Relaxed surfaces of Rb2Rh4SiAs3 (Amm2)

Miller indices refer to the conventional cell with roughly a = 5.7 Å, b = 5.7 Å, c = 14.1 Å. A slab's termination, or an adsorbate's site, needn't be the most stable one. Unless it was free, the lattice is the bulk crystal's, which may come from another functional.

A (001) slab with C added as an adsorbate (6 As, 1 C, 4 Rb, 8 Rh and 2 Si atoms), relaxed in RPBE with the first 17 atoms held:
21
Lattice="5.7787 0 0 0 5.7802 0 0 0 30.5001" pbc="T T F"
Rb 2.889 2.89 7.051
As 2.889 0 8.999
Si 0 2.89 9.07
Rh 1.435 1.454 10.329
Rh 4.344 1.454 10.329
Rh 1.435 4.326 10.329
Rh 4.344 4.326 10.329
As 0 0 11.701
As 2.889 2.89 11.7
Rb 2.889 0 13.996
Rb 0 2.89 14.004
As 2.889 2.89 16.3
Si 0 0 16.375
Rh 1.435 1.436 17.624
Rh 4.344 1.436 17.624
Rh 1.435 4.344 17.624
Rh 4.344 4.344 17.624
C 5.593 2.89 18.378
As 2.878 0 19.042
As 1.11 2.89 19.789
Rb 5.634 -0.001 20.988

A (001) slab with C added as an adsorbate (6 As, 1 C, 4 Rb, 8 Rh and 2 Si atoms), relaxed in RPBE with the first 17 atoms held:
21
Lattice="5.7787 0 0 0 5.7802 0 0 0 30.5001" pbc="T T F"
Rb 0 0 7.074
As 2.889 0 9
As 0 2.89 8.999
Rh 1.435 1.436 10.376
Rh 4.344 1.436 10.376
Rh 1.435 4.344 10.376
Rh 4.344 4.344 10.376
Si 0 0 11.625
As 2.889 2.89 11.7
Rb 2.889 0 14.004
Rb 0 2.89 13.996
As 0 0 16.299
As 2.889 2.89 16.3
Rh 1.435 1.454 17.672
Rh 4.344 1.454 17.672
Rh 1.435 4.326 17.672
Rh 4.344 4.326 17.672
C 2.704 0 18.41
Si 5.775 2.89 18.985
As 4.032 0 19.802
Rb 2.748 2.89 21.028

A (001) slab with C added as an adsorbate (6 As, 1 C, 4 Rb, 8 Rh and 2 Si atoms), relaxed in RPBE with the first 17 atoms held:
21
Lattice="5.7787 0 0 0 5.7802 0 0 0 30.5001" pbc="T T F"
Rb 0 0 7.074
As 2.889 0 9
As 0 2.89 8.999
Rh 1.435 1.436 10.376
Rh 4.344 1.436 10.376
Rh 1.435 4.344 10.376
Rh 4.344 4.344 10.376
Si 0 0 11.625
As 2.889 2.89 11.7
Rb 2.889 0 14.004
Rb 0 2.89 13.996
As 0 0 16.299
As 2.889 2.89 16.3
Rh 1.435 1.454 17.672
Rh 4.344 1.454 17.672
Rh 1.435 4.326 17.672
Rh 4.344 4.326 17.672
C 0 2.67 18.472
As 2.889 5.754 19.096
Si 0 4.061 19.707
Rb 2.889 2.763 21.041

A (001) slab (6 As, 4 Rb, 8 Rh and 2 Si atoms), relaxed in RPBE with the first 17 atoms held:
20
Lattice="5.7787 0 0 0 5.7802 0 0 0 30.5001" pbc="T T F"
Rb 2.889 2.89 7.051
As 2.889 0 8.999
Si 0 2.89 9.07
Rh 1.435 1.454 10.329
Rh 4.344 1.454 10.329
Rh 1.435 4.326 10.329
Rh 4.344 4.326 10.329
As 0 0 11.701
As 2.889 2.89 11.7
Rb 2.889 0 13.996
Rb 0 2.89 14.004
As 2.889 2.89 16.3
Si 0 0 16.375
Rh 1.435 1.436 17.624
Rh 4.344 1.436 17.624
Rh 1.435 4.344 17.624
Rh 4.344 4.344 17.624
As 2.889 0 19.004
As 0 2.89 19.005
Rb 5.773 0 20.918

A (001) slab with CH3 added as an adsorbate (6 As, 1 C, 3 H, 4 Rb, 8 Rh and 2 Si atoms), relaxed in RPBE with the first 17 atoms held:
24
Lattice="5.7787 0 0 0 5.7802 0 0 0 30.5001" pbc="T T F"
Rb 0 0 7.074
As 2.889 0 9
As 0 2.89 8.999
Rh 1.435 1.436 10.376
Rh 4.344 1.436 10.376
Rh 1.435 4.344 10.376
Rh 4.344 4.344 10.376
Si 0 0 11.625
As 2.889 2.89 11.7
Rb 2.889 0 14.004
Rb 0 2.89 13.996
As 0 0 16.299
As 2.889 2.89 16.3
Rh 1.435 1.454 17.672
Rh 4.344 1.454 17.672
Rh 1.435 4.326 17.672
Rh 4.344 4.326 17.672
Si 0 2.865 18.884
As 2.889 0.048 19.026
C 0 2.319 20.801
H 0.859 1.651 20.973
H 4.92 1.651 20.973
Rb 2.889 3.321 21.022
H 0 3.123 21.564

A (001) slab with CH3 added as an adsorbate (6 As, 1 C, 3 H, 4 Rb, 8 Rh and 2 Si atoms), relaxed in RPBE with the first 17 atoms held:
24
Lattice="5.7787 0 0 0 5.7802 0 0 0 30.5001" pbc="T T F"
Rb 0 0 7.074
As 2.889 0 9
As 0 2.89 8.999
Rh 1.435 1.436 10.376
Rh 4.344 1.436 10.376
Rh 1.435 4.344 10.376
Rh 4.344 4.344 10.376
Si 0 0 11.625
As 2.889 2.89 11.7
Rb 2.889 0 14.004
Rb 0 2.89 13.996
As 0 0 16.299
As 2.889 2.89 16.3
Rh 1.435 1.454 17.672
Rh 4.344 1.454 17.672
Rh 1.435 4.326 17.672
Rh 4.344 4.326 17.672
Si 0 2.843 18.922
As 2.889 0.061 19.002
H 0 0.956 20.546
C 0 2.03 20.782
Rb 2.889 3.42 20.962
H 0.859 2.193 21.448
H 4.92 2.193 21.448
